Relaxed structures from a DFT study of the Si vacancy at the C core of the basal 90° Shockley partial in SiC (P63mc)

They can include metastable forms and reference structures, such as a clean host or a free molecule. Learned potentials proposed many of the starting structures, and made any amorphous part.

The defect in the dipole's cell (C448Si447, charge -2), relaxed in r2SCAN:
895
Lattice="19.5527 -20.1928 -1.5565 17.7566 20.1928 1.5522 0 0 12.3107" pbc="T T T"
C 8.897 -5.513 -0.064
C 17.578 -17.965 -0.012
Si 19.372 -17.342 -0.007
C 19.453 -15.448 -0.008
Si 15.938 -14.798 -0.01
Si 21.245 -14.823 -0.008
C 15.969 -12.909 -0.01
C 21.282 -12.918 -0.01
Si 14.205 -12.279 -0.012
Si 19.513 -12.289 -0.01
Si 24.853 -12.304 -0.016
C 14.205 -10.409 -0.013
C 19.52 -10.396 -0.011
C 24.863 -10.389 -0.012
Si 12.428 -9.796 -0.015
Si 17.742 -9.768 -0.011
Si 23.084 -9.752 -0.01
Si 28.432 -9.758 -0.013
C 12.414 -7.928 -0.021
C 17.722 -7.876 -0.012
C 23.075 -7.84 -0.009
C 28.443 -7.825 -0.007
Si 8.886 -7.352 -0.034
Si 14.173 -7.294 -0.015
Si 19.489 -7.241 -0.01
Si 24.858 -7.195 -0.008
Si 30.236 -7.204 -0.015
C 14.139 -5.427 -0.015
C 19.438 -5.352 -0.01
C 24.83 -5.282 -0.003
C 30.263 -5.285 -0.02
Si 10.652 -4.893 -0.032
Si 5.422 -4.804 -0.02
Si 15.874 -4.753 -0.011
Si 21.2 -4.705 -0.01
Si 32.085 -4.689 -0.01
Si 26.619 -4.616 0.032
C 10.691 -3.077 -0.033
C 5.502 -2.921 -0.011
C 15.78 -2.863 -0.004
C 21.086 -2.81 -0.013
C 32.166 -2.783 -0.015
Si 13.984 -2.262 -0.006
Si 3.809 -2.231 0.016
Si 19.262 -2.198 -0.008
Si 24.64 -2.114 0.011
Si 30.378 -2.107 -0.028
C 13.749 -0.377 0.016
C 19.051 -0.314 -0.006
C 36.014 -0.303 -0.004
Si 11.877 0.21 0.037
C 26.564 -2.681 0.092
C 4.078 -0.341 0.075
Si 5.988 0.254 0.129
Si 27.167 0.537 0.371
C 8.117 -3.003 1.347
Si 25.075 0.535 1.403
C 20.229 -17.978 1.535
C 22.116 -15.461 1.533
C 16.805 -15.434 1.529
Si 18.585 -14.81 1.529
Si 23.921 -14.846 1.527
C 13.324 -12.887 1.528
C 18.622 -12.913 1.529
C 23.951 -12.929 1.526
Si 16.857 -12.284 1.527
Si 22.179 -12.293 1.528
C 11.548 -10.418 1.526
C 16.86 -10.403 1.527
C 22.189 -10.39 1.529
C 27.538 -10.398 1.526
Si 9.772 -9.809 1.524
Si 15.084 -9.782 1.526
Si 20.408 -9.761 1.528
Si 25.76 -9.749 1.527
C 9.766 -7.95 1.512
C 15.066 -7.903 1.525
C 20.391 -7.861 1.529
C 25.762 -7.825 1.531
Si 11.531 -7.331 1.523
Si 16.824 -7.26 1.527
Si 22.166 -7.223 1.529
Si 27.55 -7.185 1.536
C 11.515 -5.479 1.524
C 6.272 -5.447 1.515
C 16.775 -5.377 1.529
C 22.119 -5.328 1.53
C 27.558 -5.263 1.547
Si 8.052 -4.848 1.451
Si 13.252 -4.81 1.524
Si 18.525 -4.727 1.529
Si 23.892 -4.674 1.533
Si 29.387 -4.654 1.534
C 2.897 -2.867 1.544
C 13.196 -2.938 1.535
C 18.413 -2.835 1.531
C 23.775 -2.779 1.535
C 29.456 -2.757 1.534
Si 11.416 -2.376 1.511
Si 6.421 -2.342 1.52
Si 16.605 -2.219 1.536
Si 21.936 -2.174 1.531
Si 33.122 -2.174 1.528
C 21.689 -0.292 1.528
C 33.362 -0.281 1.502
Si 19.886 0.327 1.537
Si 35.165 0.336 1.525
Si 29.926 0.394 1.525
C 8.864 2.247 1.496
C 14.362 2.169 1.546
C 19.718 2.22 1.539
Si 10.631 2.689 1.528
Si 16.13 2.813 1.542
Si 21.46 2.864 1.538
Si 31.857 2.892 1.545
C 5.244 4.707 1.542
C 10.678 4.655 1.537
C 16.056 4.707 1.541
C 21.39 4.749 1.544
C 31.919 4.777 1.544
Si 7.059 5.317 1.516
Si 12.442 5.302 1.54
Si 17.825 5.351 1.542
Si 28.423 5.456 1.548
C 7.072 7.247 1.531
C 12.44 7.227 1.542
C 17.793 7.248 1.543
C 23.115 7.281 1.547
C 28.424 7.318 1.542
Si 10.65 7.852 1.539
Si 16.005 7.864 1.543
Si 21.338 7.888 1.545
Si 26.648 7.914 1.548
C 10.657 9.778 1.544
C 16.005 9.763 1.544
C 21.328 9.764 1.544
C 26.643 9.772 1.538
Si 14.227 10.4 1.545
Si 19.558 10.397 1.544
Si 24.867 10.384 1.54
C 24.868 12.247 1.535
C 14.253 12.31 1.548
C 19.575 12.288 1.546
Si 16.043 12.93 1.548
Si 21.353 12.903 1.543
C 21.397 14.783 1.545
Si 27.662 -2.092 1.608
C 11.258 -0.552 1.581
C 1.352 -0.314 1.552
C 16.38 -0.335 1.55
Si 3.17 0.307 1.566
Si 14.536 0.273 1.565
C 3.349 2.2 1.555
C 30.081 2.287 1.559
C 24.907 2.386 1.551
Si 5.186 2.8 1.551
Si 26.659 2.99 1.602
C 26.661 4.844 1.574
Si 23.141 5.404 1.551
C 16.1 14.824 1.55
Si 17.9 15.452 1.551
C 18.01 17.347 1.558
Si 16.264 17.995 1.554
C 28.155 -0.239 1.737
C 6.826 -0.502 1.774
C 8.207 -0.523 2.574
Si 8.842 -2.32 2.885
Si 8.884 -7.335 3.045
C 8.882 -5.481 3.019
Si 10.622 -4.841 3.048
Si 24.681 -2.118 3.043
C 24.408 -0.236 3
C 30.82 -0.249 3.015
Si 22.549 0.36 3.047
Si 7.938 2.769 2.969
C 17.573 -17.965 3.068
Si 19.368 -17.342 3.072
C 19.45 -15.448 3.07
Si 15.949 -14.785 3.068
Si 21.242 -14.822 3.07
C 15.976 -12.901 3.068
C 21.28 -12.918 3.068
Si 14.207 -12.281 3.068
Si 19.511 -12.288 3.068
Si 24.852 -12.301 3.065
C 14.207 -10.411 3.066
C 19.519 -10.396 3.068
C 24.863 -10.387 3.067
Si 12.431 -9.799 3.064
Si 17.741 -9.769 3.067
Si 23.083 -9.752 3.067
Si 28.432 -9.756 3.067
C 12.42 -7.936 3.058
C 17.721 -7.878 3.066
C 23.076 -7.84 3.068
C 28.443 -7.824 3.076
Si 14.175 -7.292 3.063
Si 19.488 -7.242 3.067
Si 24.859 -7.196 3.069
Si 30.236 -7.204 3.077
C 14.14 -5.422 3.064
C 19.436 -5.353 3.069
C 24.832 -5.285 3.069
C 30.265 -5.286 3.085
Si 5.427 -4.802 3.063
Si 15.874 -4.751 3.067
Si 21.198 -4.707 3.069
Si 32.091 -4.696 3.075
Si 26.622 -4.618 3.076
C 10.59 -2.965 3.054
C 5.518 -2.926 3.067
C 15.775 -2.86 3.074
C 21.08 -2.815 3.069
C 32.185 -2.801 3.08
C 26.572 -2.686 3.078
Si 13.976 -2.256 3.075
Si 3.807 -2.239 3.078
Si 19.26 -2.199 3.07
Si 30.415 -2.111 3.071
C 13.687 -0.377 3.126
C 3.99 -0.342 3.107
C 19.04 -0.316 3.068
C 36.003 -0.301 3.075
Si 0.51 0.322 3.093
Si 5.794 0.264 3.148
Si 17.233 0.308 3.076
Si 32.565 0.36 3.053
C 11.628 2.1 3.083
C 6.055 2.155 3.083
C 17.06 2.202 3.076
C 22.35 2.247 3.079
C 32.709 2.254 3.078
C 27.524 2.375 3.149
Si 2.489 2.833 3.096
Si 13.415 2.765 3.081
Si 18.812 2.841 3.075
Si 24.065 2.93 3.1
Si 34.486 2.869 3.078
Si 29.275 2.997 3.093
C 7.927 4.699 3.065
C 13.363 4.673 3.08
C 18.734 4.729 3.079
C 24.026 4.8 3.1
C 29.297 4.848 3.083
Si 9.745 5.28 3.063
Si 15.139 5.326 3.081
Si 20.492 5.373 3.081
Si 25.778 5.444 3.107
Si 31.068 5.433 3.082
C 9.754 7.22 3.079
C 15.116 7.235 3.082
C 20.459 7.262 3.083
C 25.767 7.309 3.091
Si 7.974 7.868 3.075
Si 13.326 7.857 3.081
Si 18.678 7.877 3.081
Si 23.991 7.904 3.086
Si 29.308 7.915 3.082
C 13.331 9.769 3.084
C 18.671 9.765 3.082
C 23.983 9.768 3.08
Si 11.552 10.42 3.083
Si 16.897 10.398 3.083
Si 22.213 10.395 3.081
C 11.57 12.347 3.087
C 16.921 12.298 3.085
C 22.223 12.274 3.08
Si 18.704 12.92 3.085
Si 23.999 12.879 3.073
Si 13.369 12.951 3.085
C 18.76 14.81 3.088
C 13.415 14.853 3.086
Si 20.55 15.434 3.086
Si 15.227 15.468 3.088
C 15.332 17.366 3.09
Si 18.923 17.982 3.097
Si 11.755 0.203 3.166
Si 27.874 0.564 3.444
Si 8.339 0.263 4.304
C 8.078 -2.994 4.495
Si 29.97 0.539 4.473
C 8.777 2.12 4.525
C 20.228 -17.977 4.611
Si 22.038 -17.358 4.616
C 22.114 -15.46 4.609
C 16.802 -15.437 4.607
Si 18.584 -14.811 4.609
Si 23.917 -14.844 4.604
C 13.32 -12.894 4.607
C 18.622 -12.914 4.608
C 23.949 -12.929 4.603
Si 16.856 -12.284 4.607
Si 22.177 -12.293 4.606
C 11.548 -10.416 4.603
C 16.86 -10.402 4.606
C 22.189 -10.39 4.606
C 27.539 -10.398 4.605
Si 9.772 -9.806 4.599
Si 15.084 -9.78 4.605
Si 20.409 -9.76 4.606
Si 25.76 -9.748 4.606
C 9.766 -7.946 4.585
C 15.065 -7.9 4.603
C 20.393 -7.859 4.606
C 25.761 -7.823 4.609
Si 11.53 -7.326 4.589
Si 16.824 -7.259 4.605
Si 22.169 -7.221 4.607
Si 27.545 -7.175 4.615
C 6.266 -5.456 4.597
C 11.513 -5.469 4.581
C 16.775 -5.376 4.606
C 22.126 -5.323 4.607
C 27.536 -5.239 4.626
Si 8.033 -4.85 4.556
Si 13.25 -4.804 4.599
Si 18.526 -4.727 4.607
Si 23.903 -4.667 4.606
Si 29.341 -4.603 4.61
C 2.903 -2.861 4.62
C 13.188 -2.926 4.607
C 18.413 -2.835 4.609
C 23.81 -2.764 4.598
C 29.339 -2.628 4.606
Si 11.415 -2.372 4.615
Si 6.399 -2.282 4.61
Si 16.608 -2.219 4.611
Si 21.948 -2.172 4.6
Si 33.133 -2.174 4.61
C 1.362 -0.315 4.639
C 16.4 -0.334 4.616
C 21.691 -0.292 4.576
C 33.363 -0.282 4.608
Si 14.578 0.281 4.625
Si 19.886 0.327 4.596
Si 35.164 0.337 4.618
Si 25.115 0.387 4.599
C 3.361 2.196 4.64
C 14.385 2.176 4.614
C 19.714 2.22 4.613
C 24.954 2.285 4.632
C 30.139 2.389 4.622
Si 10.661 2.683 4.595
Si 5.2 2.795 4.634
Si 16.145 2.819 4.615
Si 21.454 2.865 4.615
Si 31.891 2.934 4.619
C 10.646 4.626 4.613
C 5.247 4.704 4.626
C 16.064 4.711 4.618
C 21.388 4.75 4.62
C 26.659 4.831 4.649
C 31.939 4.805 4.62
Si 7.055 5.323 4.603
Si 12.439 5.291 4.615
Si 17.83 5.354 4.618
Si 23.135 5.417 4.627
Si 28.423 5.445 4.631
C 7.071 7.25 4.618
C 12.431 7.217 4.619
C 17.795 7.25 4.62
C 23.112 7.29 4.624
C 28.423 7.311 4.623
Si 10.647 7.856 4.616
Si 16.008 7.867 4.619
Si 21.336 7.892 4.621
Si 26.649 7.914 4.627
C 10.657 9.779 4.622
C 16.006 9.765 4.621
C 21.328 9.768 4.62
C 26.642 9.771 4.617
Si 14.228 10.404 4.622
Si 19.558 10.399 4.621
Si 24.868 10.388 4.617
C 14.253 12.313 4.624
C 19.576 12.289 4.623
C 24.869 12.255 4.612
Si 16.044 12.931 4.624
Si 21.354 12.905 4.62
C 16.1 14.826 4.626
C 21.4 14.785 4.622
Si 17.9 15.453 4.627
C 18.009 17.351 4.633
Si 16.26 17.995 4.631
Si 27.38 -2.063 4.674
C 6.587 -0.384 4.704
Si 3.187 0.303 4.664
Si 26.665 2.972 4.676
C 11.014 -0.542 4.82
C 26.891 -0.232 4.799
C 9.484 -0.542 5.503
Si 8.977 -2.374 5.988
C 17.577 -17.966 6.144
Si 19.371 -17.343 6.15
C 19.452 -15.449 6.148
Si 15.938 -14.798 6.146
Si 21.243 -14.823 6.149
C 15.969 -12.909 6.145
C 21.281 -12.918 6.146
Si 14.204 -12.279 6.144
Si 19.512 -12.289 6.146
Si 24.851 -12.305 6.141
C 14.204 -10.409 6.142
C 19.52 -10.396 6.145
C 24.864 -10.391 6.144
Si 12.429 -9.795 6.14
Si 17.742 -9.768 6.144
Si 23.084 -9.753 6.145
Si 28.433 -9.755 6.143
C 12.415 -7.926 6.134
C 17.723 -7.876 6.143
C 23.076 -7.841 6.146
C 28.444 -7.824 6.149
Si 8.885 -7.341 6.123
Si 14.172 -7.287 6.141
Si 19.49 -7.241 6.145
Si 24.858 -7.195 6.148
Si 30.237 -7.203 6.14
C 8.892 -5.496 6.098
C 14.135 -5.413 6.142
C 19.439 -5.352 6.145
C 30.263 -5.285 6.136
Si 10.648 -4.885 6.133
Si 5.423 -4.801 6.136
Si 15.875 -4.751 6.145
Si 21.201 -4.705 6.145
Si 32.085 -4.688 6.145
C 10.659 -3.057 6.138
C 5.504 -2.921 6.138
C 15.778 -2.862 6.15
C 21.088 -2.81 6.141
C 32.166 -2.782 6.14
Si 19.266 -2.198 6.145
Si 30.378 -2.107 6.127
C 19.056 -0.313 6.146
C 24.23 -0.26 6.103
C 30.643 -0.216 6.08
Si 22.484 0.351 6.127
Si 32.499 0.37 6.126
C 11.68 2.121 6.138
Si 7.948 2.742 6.104
Si 13.452 2.788 6.148
C 7.947 4.667 6.139
Si 9.753 5.285 6.148
C 24.83 -5.282 6.152
Si 26.619 -4.616 6.187
C 26.564 -2.681 6.247
Si 13.987 -2.258 6.151
Si 3.806 -2.233 6.167
Si 24.64 -2.114 6.167
C 13.782 -0.371 6.172
C 4.041 -0.339 6.225
C 36.014 -0.303 6.151
Si 11.978 0.222 6.208
Si 0.506 0.323 6.168
Si 17.238 0.309 6.155
C 6.088 2.157 6.191
C 17.061 2.202 6.157
C 22.34 2.246 6.15
C 32.697 2.255 6.156
C 27.511 2.353 6.227
Si 18.815 2.839 6.155
Si 24.059 2.934 6.154
Si 29.266 2.945 6.176
Si 34.482 2.866 6.16
C 13.375 4.687 6.155
C 18.735 4.728 6.158
C 24.023 4.802 6.158
C 29.29 4.817 6.169
Si 15.15 5.334 6.155
Si 20.493 5.373 6.16
Si 25.778 5.442 6.181
Si 31.061 5.422 6.16
C 9.754 7.22 6.155
C 15.12 7.239 6.158
C 20.46 7.262 6.16
C 25.766 7.307 6.167
Si 7.974 7.873 6.154
Si 13.328 7.857 6.156
Si 18.679 7.878 6.16
Si 23.991 7.905 6.163
Si 29.308 7.918 6.16
C 13.333 9.767 6.159
C 18.672 9.766 6.16
C 23.983 9.77 6.158
Si 11.554 10.416 6.161
Si 16.898 10.399 6.161
Si 22.212 10.395 6.159
C 11.576 12.336 6.165
C 16.922 12.299 6.163
C 22.221 12.273 6.158
Si 13.372 12.949 6.165
Si 18.705 12.921 6.162
Si 23.997 12.876 6.153
C 13.421 14.849 6.169
C 18.761 14.811 6.165
Si 20.552 15.437 6.163
Si 15.231 15.467 6.167
C 15.339 17.365 6.17
Si 18.926 17.983 6.174
Si 5.913 0.256 6.281
Si 27.167 0.537 6.527
Si 9.398 0.217 7.336
Si 8.047 -4.838 7.627
C 8.107 -2.99 7.562
Si 25.075 0.535 7.559
C 8.968 2.119 7.575
C 20.229 -17.979 7.692
C 22.115 -15.462 7.689
C 16.804 -15.434 7.684
Si 18.584 -14.81 7.685
Si 23.919 -14.848 7.685
C 13.324 -12.888 7.683
C 18.622 -12.913 7.684
C 23.949 -12.932 7.681
Si 16.856 -12.284 7.683
Si 22.178 -12.294 7.684
C 11.548 -10.417 7.68
C 16.86 -10.402 7.682
C 22.19 -10.391 7.684
C 27.54 -10.399 7.68
Si 9.772 -9.807 7.678
Si 15.084 -9.781 7.681
Si 20.408 -9.762 7.684
Si 25.761 -9.75 7.683
C 9.766 -7.948 7.665
C 15.067 -7.902 7.677
C 20.392 -7.861 7.684
C 25.762 -7.825 7.686
Si 11.531 -7.328 7.677
Si 16.825 -7.259 7.681
Si 22.167 -7.224 7.685
Si 27.55 -7.184 7.692
C 11.514 -5.475 7.678
C 6.269 -5.446 7.673
C 16.778 -5.376 7.682
C 22.12 -5.329 7.686
C 27.558 -5.263 7.703
Si 13.242 -4.792 7.68
Si 18.528 -4.727 7.683
Si 23.892 -4.674 7.689
Si 29.387 -4.654 7.689
C 2.895 -2.867 7.698
C 13.176 -2.904 7.688
C 18.419 -2.835 7.684
C 23.775 -2.779 7.69
C 29.456 -2.757 7.689
Si 6.399 -2.349 7.685
Si 11.394 -2.322 7.678
Si 16.614 -2.219 7.688
Si 21.936 -2.174 7.686
Si 33.123 -2.174 7.683
C 11.151 -0.429 7.728
C 1.345 -0.315 7.71
C 16.402 -0.334 7.7
C 21.689 -0.292 7.683
C 33.363 -0.281 7.657
Si 3.157 0.305 7.729
Si 14.58 0.281 7.721
Si 19.886 0.328 7.692
Si 35.166 0.335 7.681
Si 29.926 0.394 7.68
C 3.35 2.199 7.712
C 14.378 2.176 7.699
C 19.718 2.22 7.695
C 30.081 2.287 7.714
C 24.907 2.386 7.706
Si 5.184 2.801 7.71
Si 10.75 2.758 7.674
Si 16.143 2.819 7.697
Si 21.46 2.865 7.694
Si 31.857 2.892 7.7
C 5.243 4.707 7.699
C 10.685 4.667 7.689
C 16.062 4.712 7.696
C 21.391 4.749 7.699
C 26.661 4.844 7.729
C 31.919 4.777 7.699
Si 7.055 5.314 7.676
Si 12.462 5.314 7.696
Si 17.829 5.354 7.697
Si 23.141 5.404 7.706
Si 28.422 5.456 7.704
C 7.073 7.241 7.689
C 12.441 7.23 7.697
C 17.795 7.25 7.698
C 23.115 7.282 7.702
C 28.423 7.318 7.698
Si 10.65 7.854 7.696
Si 16.007 7.868 7.698
Si 21.338 7.889 7.7
Si 26.648 7.916 7.703
C 10.657 9.778 7.7
C 16.006 9.765 7.7
C 21.329 9.766 7.698
C 26.642 9.773 7.693
Si 14.228 10.401 7.7
Si 19.558 10.398 7.699
Si 24.868 10.388 7.696
C 14.254 12.31 7.703
C 19.576 12.288 7.701
C 24.868 12.253 7.691
Si 16.044 12.93 7.703
Si 21.354 12.905 7.698
C 16.101 14.825 7.705
C 21.398 14.784 7.699
Si 17.9 15.452 7.705
C 18.011 17.348 7.711
Si 16.264 17.995 7.708
Si 27.662 -2.092 7.763
Si 26.658 2.99 7.757
C 6.706 -0.5 7.877
C 28.155 -0.239 7.892
C 8.195 -0.47 8.55
C 17.573 -17.965 9.223
Si 19.368 -17.342 9.228
C 19.45 -15.448 9.225
Si 15.949 -14.785 9.224
Si 21.242 -14.822 9.226
C 15.976 -12.901 9.223
C 21.28 -12.918 9.223
Si 14.207 -12.281 9.223
Si 19.511 -12.289 9.223
Si 24.854 -12.306 9.216
C 14.207 -10.412 9.22
C 19.52 -10.396 9.223
C 24.864 -10.39 9.222
Si 12.431 -9.8 9.218
Si 17.741 -9.769 9.222
Si 23.084 -9.753 9.223
Si 28.433 -9.757 9.223
C 12.421 -7.937 9.21
C 17.721 -7.878 9.221
C 23.076 -7.841 9.224
C 28.443 -7.824 9.231
Si 8.885 -7.337 9.2
Si 14.175 -7.291 9.213
Si 19.489 -7.242 9.223
Si 24.859 -7.197 9.225
Si 30.237 -7.204 9.233
C 8.884 -5.489 9.177
C 14.142 -5.421 9.21
C 19.437 -5.353 9.223
C 24.832 -5.285 9.225
C 30.265 -5.286 9.241
Si 5.421 -4.809 9.222
Si 10.621 -4.832 9.199
Si 15.877 -4.751 9.22
Si 21.199 -4.707 9.224
Si 32.092 -4.696 9.231
Si 26.622 -4.618 9.232
C 10.597 -2.967 9.198
C 5.503 -2.934 9.23
C 15.785 -2.861 9.222
C 21.081 -2.815 9.224
C 32.186 -2.801 9.235
C 26.572 -2.685 9.234
Si 13.992 -2.257 9.229
Si 3.798 -2.242 9.239
Si 8.854 -2.248 9.177
Si 19.261 -2.2 9.226
Si 24.681 -2.118 9.199
Si 30.416 -2.112 9.226
C 19.043 -0.316 9.225
C 36.003 -0.302 9.233
C 24.407 -0.236 9.156
C 30.82 -0.249 9.17
Si 17.237 0.308 9.237
Si 22.548 0.36 9.203
Si 32.566 0.359 9.208
C 6.067 2.136 9.232
C 11.661 2.112 9.236
C 17.06 2.202 9.236
C 22.349 2.247 9.235
C 32.709 2.253 9.233
Si 7.947 2.717 9.153
Si 13.439 2.776 9.243
Si 18.813 2.841 9.233
Si 34.485 2.869 9.233
Si 29.274 2.997 9.249
C 7.949 4.65 9.191
C 13.371 4.681 9.236
C 18.734 4.729 9.235
C 29.297 4.848 9.238
Si 9.754 5.276 9.228
Si 15.146 5.331 9.238
Si 20.492 5.373 9.237
Si 31.068 5.433 9.238
C 9.754 7.214 9.233
C 15.118 7.238 9.237
C 20.459 7.262 9.237
C 25.767 7.309 9.246
Si 7.975 7.869 9.23
Si 13.327 7.857 9.24
Si 18.678 7.877 9.237
Si 23.991 7.905 9.241
Si 29.308 7.916 9.237
C 13.331 9.768 9.24
C 18.671 9.765 9.238
C 23.983 9.769 9.234
Si 11.552 10.419 9.239
Si 16.898 10.398 9.239
Si 22.213 10.395 9.237
C 11.57 12.347 9.242
C 16.921 12.298 9.241
C 22.222 12.274 9.236
Si 18.704 12.92 9.24
Si 23.998 12.881 9.23
Si 13.369 12.951 9.241
C 18.759 14.809 9.243
C 13.415 14.853 9.242
Si 20.549 15.433 9.241
Si 15.228 15.468 9.244
C 15.333 17.366 9.245
C 13.736 -0.372 9.264
C 3.975 -0.345 9.272
Si 5.779 0.24 9.307
Si 11.874 0.198 9.299
Si 0.51 0.321 9.253
C 27.524 2.375 9.304
Si 2.489 2.831 9.254
Si 24.065 2.929 9.256
C 24.026 4.8 9.256
Si 25.778 5.444 9.262
Si 18.921 17.982 9.252
Si 27.874 0.564 9.599
Si 8.373 0.21 10.38
Si 29.97 0.538 10.628
C 9.768 -7.952 10.739
Si 11.531 -7.328 10.741
C 11.518 -5.474 10.728
Si 8.021 -4.874 10.712
C 8.039 -3.049 10.668
Si 11.456 -2.383 10.746
C 21.69 -0.292 10.733
C 8.793 2.08 10.688
C 20.228 -17.977 10.765
Si 22.04 -17.357 10.77
C 22.116 -15.46 10.763
C 16.802 -15.436 10.763
Si 18.584 -14.811 10.765
Si 23.922 -14.847 10.758
C 13.321 -12.895 10.762
C 18.622 -12.914 10.763
C 23.951 -12.931 10.756
Si 16.857 -12.284 10.763
Si 22.179 -12.294 10.76
C 11.549 -10.418 10.757
C 16.86 -10.402 10.762
C 22.19 -10.391 10.761
C 27.538 -10.401 10.757
Si 9.773 -9.81 10.753
Si 15.084 -9.78 10.758
Si 20.409 -9.761 10.761
Si 25.761 -9.75 10.761
C 15.065 -7.901 10.755
C 20.393 -7.859 10.762
C 25.761 -7.824 10.764
Si 16.823 -7.259 10.759
Si 22.169 -7.221 10.762
Si 27.545 -7.176 10.77
C 6.255 -5.475 10.753
C 16.775 -5.377 10.76
C 22.126 -5.323 10.763
C 27.535 -5.239 10.782
Si 13.259 -4.813 10.751
Si 18.525 -4.727 10.762
Si 23.903 -4.667 10.762
Si 29.341 -4.603 10.766
C 13.221 -2.95 10.754
C 2.9 -2.863 10.781
C 18.414 -2.836 10.765
C 23.809 -2.764 10.754
C 29.339 -2.628 10.761
Si 6.397 -2.303 10.77
Si 16.609 -2.22 10.767
Si 21.947 -2.172 10.756
Si 33.133 -2.175 10.766
Si 27.38 -2.063 10.829
C 6.628 -0.409 10.843
C 1.365 -0.315 10.801
C 16.4 -0.336 10.776
C 33.362 -0.282 10.763
Si 3.195 0.301 10.83
Si 14.575 0.278 10.793
Si 19.884 0.327 10.755
Si 35.163 0.336 10.775
Si 25.115 0.387 10.754
C 3.365 2.193 10.794
C 14.379 2.174 10.781
C 19.713 2.219 10.77
C 24.954 2.285 10.787
C 30.139 2.389 10.777
Si 10.662 2.663 10.764
Si 5.208 2.783 10.795
Si 16.14 2.817 10.777
Si 21.454 2.865 10.771
Si 31.89 2.934 10.774
Si 26.665 2.972 10.831
C 10.646 4.616 10.768
C 5.25 4.695 10.775
C 16.063 4.71 10.775
C 21.388 4.75 10.776
C 26.659 4.831 10.804
C 31.939 4.805 10.775
Si 7.062 5.303 10.753
Si 12.437 5.286 10.775
Si 17.829 5.352 10.775
Si 23.134 5.416 10.782
Si 28.423 5.445 10.787
C 7.073 7.239 10.759
C 12.431 7.215 10.775
C 17.795 7.25 10.776
C 23.111 7.289 10.779
C 28.423 7.311 10.778
Si 10.647 7.852 10.775
Si 16.007 7.866 10.777
Si 21.336 7.891 10.777
Si 26.649 7.913 10.781
C 10.657 9.777 10.776
C 16.006 9.764 10.777
C 21.327 9.766 10.775
C 26.643 9.77 10.771
Si 14.228 10.403 10.778
Si 19.557 10.398 10.777
Si 24.868 10.386 10.772
C 14.253 12.313 10.78
C 19.574 12.287 10.778
C 24.868 12.252 10.767
Si 16.044 12.931 10.78
Si 21.351 12.903 10.776
C 16.1 14.826 10.782
C 21.394 14.781 10.778
Si 17.9 15.453 10.783
C 18.01 17.351 10.79
Si 16.261 17.995 10.787
C 11.123 -0.565 10.858
C 26.891 -0.232 10.954
C 9.617 -0.838 11.085
Si 9.038 -2.325 12.056
C 30.643 -0.216 12.235
C 24.23 -0.26 12.258
Si 0.506 0.323 12.325
Si 17.229 0.306 12.317
Si 22.484 0.351 12.283
Si 32.499 0.37 12.281
C 6.088 2.147 12.345
C 11.638 2.103 12.309
C 17.058 2.2 12.316
C 22.341 2.246 12.306
C 32.697 2.255 12.312
Si 7.961 2.707 12.314
Si 13.416 2.772 12.314
Si 18.812 2.838 12.312
Si 24.06 2.934 12.309
Si 29.266 2.945 12.331
Si 34.481 2.866 12.315
C 7.938 4.671 12.276
C 13.365 4.677 12.312
C 18.733 4.727 12.314
C 24.023 4.802 12.314
C 29.29 4.816 12.324
Si 9.746 5.27 12.312
Si 15.14 5.327 12.312
Si 20.492 5.371 12.315
Si 25.778 5.442 12.336
Si 31.061 5.422 12.316
C 9.755 7.215 12.31
C 15.117 7.235 12.313
C 20.459 7.261 12.316
C 25.766 7.307 12.322
Si 7.975 7.864 12.305
Si 13.327 7.854 12.314
Si 18.678 7.876 12.316
Si 23.991 7.904 12.318
Si 29.308 7.917 12.315
C 13.332 9.766 12.314
C 18.671 9.764 12.316
C 23.983 9.768 12.312
Si 11.554 10.414 12.316
Si 16.897 10.398 12.317
Si 22.21 10.39 12.314
C 11.576 12.335 12.32
C 16.921 12.298 12.319
C 22.216 12.265 12.314
Si 13.371 12.948 12.321
Si 18.704 12.92 12.318
Si 23.991 12.865 12.308
C 13.421 14.849 12.324
C 18.759 14.81 12.321
Si 20.55 15.435 12.32
Si 15.23 15.466 12.323
C 15.339 17.365 12.326
Si 18.925 17.982 12.333
C 27.512 2.353 12.383
